Relaxed surfaces of La5NSe4 (P-1)

Miller indices refer to the conventional cell with roughly a = 7.3 Å, b = 8.4 Å, c = 9.4 Å, alpha = 76.2°, beta = 74.2°, gamma = 72.9°. A slab's termination, or an adsorbate's site, needn't be the most stable one. Unless it was free, the lattice is the bulk crystal's, which may come from another functional.

A (110) slab (20 La, 4 N and 16 Se atoms), relaxed in r2SCAN:
40
Lattice="9.4102 0 0 -0.0231 9.4096 0 0 0 25.2049" pbc="T T F"
Se 1.598 0.459 7.897
Se 7.186 2.39 7.901
Se 9.035 6.103 7.856
Se 5.258 8.059 8.092
La 4.182 1.927 8.229
La 2.598 6.582 8.221
La 8.147 8.994 8.208
La 6.065 5.141 8.33
N 3.653 4.339 8.467
La 0.685 3.332 8.594
La 3.166 4.211 11.012
La 9.179 5.828 11.013
La 1.528 0.804 11.051
Se 4.505 1.493 11.108
La 7.529 2.446 11.056
Se 2.47 7.193 11.094
Se 8.196 8.863 11.103
N 0.627 3.323 11.178
Se 6.186 5.18 11.204
La 5.323 8.05 11.495
La 0.662 3.333 13.71
Se 9.209 6.204 14.001
N 5.357 8.06 14.027
Se 1.503 0.481 14.096
Se 7.199 2.521 14.102
Se 3.514 4.19 14.111
La 7.866 8.937 14.149
La 4.48 1.171 14.154
La 6.216 5.556 14.192
La 2.819 7.172 14.193
La 5.3 8.052 16.611
N 2.332 7.045 16.738
La 9.33 6.242 16.875
La 1.826 0.047 16.976
La 7.248 2.39 16.997
La 3.387 4.802 16.984
Se 0.726 3.324 17.113
Se 4.41 1.515 17.308
Se 6.36 5.281 17.349
Se 8.209 8.994 17.304

A (110) slab (20 La, 4 N and 16 Se atoms), relaxed in r2SCAN:
40
Lattice="9.4102 0 0 -0.0231 9.4096 0 0 0 25.0742" pbc="T T F"
Se 4.187 1.376 7.843
Se 6.172 5.16 7.773
Se 2.405 7.098 7.854
Se 0.448 3.36 8.013
La 1.148 0.415 8.161
La 7.063 2.244 8.247
La 8.872 6.449 8.161
La 5.34 8.027 8.247
N 8.33 8.82 8.44
La 3.341 4.241 8.528
La 5.881 5.148 10.941
La 8.025 8.977 10.858
Se 1.549 0.407 11.049
La 4.26 1.746 11.009
N 3.313 4.248 11.002
La 2.482 6.763 11.025
Se 7.245 2.448 11.13
Se 8.899 6.079 11.054
Se 5.161 8.129 11.14
La 0.806 3.368 11.315
La 3.184 4.221 13.759
Se 6.155 5.141 13.944
Se 8.216 8.87 13.934
La 1.508 0.826 14.049
Se 4.501 1.511 14.02
Se 2.441 7.182 14.025
La 7.519 2.441 14.134
N 0.677 3.342 14.072
La 9.14 5.843 14.065
La 5.352 8.021 14.216
La 0.649 3.348 16.546
N 5.047 8.179 16.634
La 6.338 5.345 16.827
La 8.037 8.971 16.827
La 4.528 1.141 16.913
La 2.842 7.174 16.913
Se 3.542 4.229 17.061
Se 1.585 0.491 17.22
Se 9.213 6.213 17.231
Se 7.228 2.429 17.301

A (-121) slab (40 La, 8 N and 32 Se atoms), relaxed in r2SCAN:
80
Lattice="13.1989 0 0 0.1833 13.4121 0 0 0 25.2015" pbc="T T F"
Se 12.52 4.637 7.862
Se 8.534 5.98 7.931
Se 4.743 7.212 7.866
Se 0.802 8.664 7.883
Se 9.992 10.151 7.934
Se 6.083 11.524 7.887
Se 11.289 0.713 8.073
Se 2.235 12.788 8.101
La 1.114 2.23 8.233
La 8.612 13.078 8.233
La 4.686 1.033 8.326
La 9.639 3.232 8.259
La 5.798 4.345 8.304
La 2.092 5.861 8.275
La 3.514 9.997 8.252
La 12.702 11.363 8.257
N 3.339 3.147 8.396
N 7.576 1.917 8.507
La 11.278 7.376 8.517
La 7.371 8.727 8.533
La 7.247 2 10.978
La 3.434 3.333 10.95
La 12.527 4.991 10.998
La 5.002 7.546 10.998
La 0.478 8.547 11.013
N 7.388 8.717 11.044
La 9.949 9.721 11.04
La 6.191 11.086 11.04
Se 0.653 2.132 11.136
La 8.799 6.359 11.052
N 11.319 7.344 11.055
Se 8.798 12.652 11.128
Se 4.64 0.513 11.199
Se 9.926 3.429 11.155
Se 6.114 4.779 11.165
Se 2.206 6.089 11.156
Se 3.287 10.055 11.15
Se 12.601 11.375 11.151
La 11.251 0.698 11.548
La 2.065 12.788 11.493
La 11.299 7.357 13.654
La 7.469 8.678 13.708
Se 7.145 1.965 14.045
Se 3.237 3.275 14.037
Se 12.624 4.626 14.046
Se 4.711 7.542 14.003
N 11.231 0.711 14.147
La 0.552 1.695 14.149
Se 8.698 5.922 14.066
Se 0.737 8.814 14.073
Se 10.132 10.092 14.051
Se 6.247 11.412 14.051
La 4.349 0.509 14.204
La 10.023 3.063 14.204
La 2.104 6.054 14.224
La 3.344 10.381 14.161
La 12.785 11.745 14.161
N 2.147 12.75 14.158
La 9.056 12.919 14.188
La 5.917 4.721 14.251
La 11.272 0.678 16.685
N 1.775 6.138 16.695
La 2.163 12.74 16.668
N 6.012 4.907 16.805
La 7.259 2.194 16.926
La 3.553 3.71 16.897
La 12.911 4.823 16.942
La 4.665 7.021 16.876
La 10.031 10.104 16.944
La 6.021 11.47 16.949
La 8.237 5.824 16.969
La 0.922 8.389 16.968
Se 11.261 7.341 17.128
Se 7.299 8.679 17.101
Se 4.608 0.842 17.336
Se 0.817 2.075 17.27
Se 10.03 3.417 17.339
Se 3.451 9.943 17.314
Se 12.742 11.316 17.268
Se 8.732 12.803 17.319

A (103) slab (40 La, 8 N and 32 Se atoms), relaxed in r2SCAN:
80
Lattice="8.4287 0 0 -4.2111 21.0372 0 0 0 25.132" pbc="T T F"
Se 7.512 0.981 7.806
Se 3.281 5.193 7.844
Se -0.971 5.048 7.858
Se 3.316 13.43 7.915
Se -0.917 13.537 7.856
Se 3.284 9.306 7.985
Se -0.912 17.786 7.998
Se 3.313 17.892 7.964
La 5.143 2.847 8.192
La 5.636 7.426 8.21
La 5.637 11.186 8.234
La -3.086 15.645 8.197
La 1.012 20.083 8.222
La -2.736 20.219 8.181
La 1.033 7.285 8.277
La 1.099 11.362 8.307
N 3.455 0.692 8.412
La 1.266 2.997 8.529
N -1.265 9.28 8.487
La 1.232 15.642 8.589
La 3.113 1.089 10.881
La -0.911 9.322 10.925
La 7.799 1.104 10.988
La -0.668 4.908 10.989
La 3.104 4.894 10.975
La -0.676 13.746 11.032
La 3.102 13.754 11.038
N 1.193 3.013 11.088
Se 5.449 2.986 11.088
Se 5.427 7.063 11.102
Se 5.412 11.573 11.124
Se -2.991 15.658 11.09
N 1.218 15.687 11.061
La 3.094 17.548 11.071
Se -2.978 19.696 11.055
Se 1.231 19.971 11.104
Se 1.239 7.229 11.164
Se 1.242 11.417 11.209
La -0.688 17.574 11.334
La 3.369 9.307 11.447
La 1.236 2.994 13.685
La 1.081 15.765 13.798
Se 3.362 0.884 13.923
Se 7.621 0.728 14.008
Se 3.365 5.072 13.968
Se -0.823 5.238 14.03
Se -0.845 9.315 14.044
N 3.411 9.288 14.044
Se -0.838 13.367 14.028
Se 3.384 17.68 14.042
La 5.273 7.393 14.143
La 5.234 11.197 14.144
Se 3.371 13.642 14.077
La -2.701 15.79 14.061
N -0.825 17.651 14.071
La -2.708 19.584 14.094
La 1.069 19.593 14.1
La 5.515 2.979 14.207
La 1.5 7.407 14.157
La 1.492 11.212 14.251
La -0.839 17.696 16.543
N 5.869 3.021 16.645
La 3.338 9.304 16.603
N 1.149 11.609 16.72
La 3.506 0.939 16.825
La 7.396 1.115 16.898
La 7.397 4.875 16.922
La 3.572 5.016 16.855
La -0.539 9.454 16.94
La -0.619 13.256 16.91
La 3.48 17.694 16.935
La 3.129 13.119 16.951
Se 1.32 2.995 17.147
Se 1.305 15.552 17.134
Se -2.92 15.446 17.168
Se -2.923 19.908 17.217
Se 1.324 7.108 17.288
Se 5.575 7.253 17.274
Se 5.521 11.32 17.326
Se 1.31 19.802 17.276

A (1-10) slab (30 La, 6 N and 24 Se atoms), relaxed in r2SCAN:
60
Lattice="9.4102 0 0 -4.0129 12.045 0 0 0 29.2292" pbc="T T F"
La 4.253 7.426 8.043
Se 4.163 4.567 8.145
La -2.643 10.902 8.409
Se -2.406 7.722 8.605
N 1.739 1.012 8.719
La 3.899 1.669 8.806
Se 0.257 10.692 8.995
Se 6.956 1.812 9.581
La 6.818 4.871 9.685
Se 0.44 4.934 10.093
La 0.114 7.892 10.183
La 2.973 10.91 10.165
La 0.491 1.943 10.393
Se 3.142 7.976 10.634
La 3.484 5.058 11.151
Se -3.58 11.001 11.252
Se 3.238 2.015 11.704
La 6.116 7.874 11.652
N 6.01 5.112 12.064
La -0.667 10.839 12.082
La 6.09 2.566 12.479
N -0.651 8.276 12.534
La -0.846 5.552 12.869
Se 2.162 11.483 12.97
Se -0.465 2.475 13.379
La 1.946 8.439 13.355
Se 2.144 5.455 13.861
Se 4.894 8.589 14.35
La 4.899 11.605 14.265
La 5.142 5.602 14.503
La 2.227 2.554 14.726
Se -1.538 11.612 14.879
La -1.543 8.596 14.964
Se 5.226 2.701 15.369
Se -1.576 5.68 15.85
La 1.41 11.762 15.875
Se 1.194 8.718 16.259
La 8.215 2.604 16.36
N 4.008 11.925 16.695
La 1.279 5.59 16.75
La 4.024 9.362 17.147
N 1.359 3.043 17.165
Se 4.131 6.141 17.525
La 1.253 0.281 17.577
Se -2.474 9.199 17.978
La 3.885 3.098 18.078
Se 4.227 0.18 18.596
La 6.878 6.213 18.836
La 7.255 0.264 19.046
Se 6.929 3.222 19.136
La 0.383 9.291 19.064
La 0.551 3.285 19.544
Se 0.413 6.344 19.648
Se 3.1 9.509 20.235
La 3.47 6.487 20.423
N 5.63 7.144 20.51
Se 0.365 0.434 20.624
La 5.999 9.298 20.821
Se 3.206 3.589 21.084
La 3.116 0.729 21.187
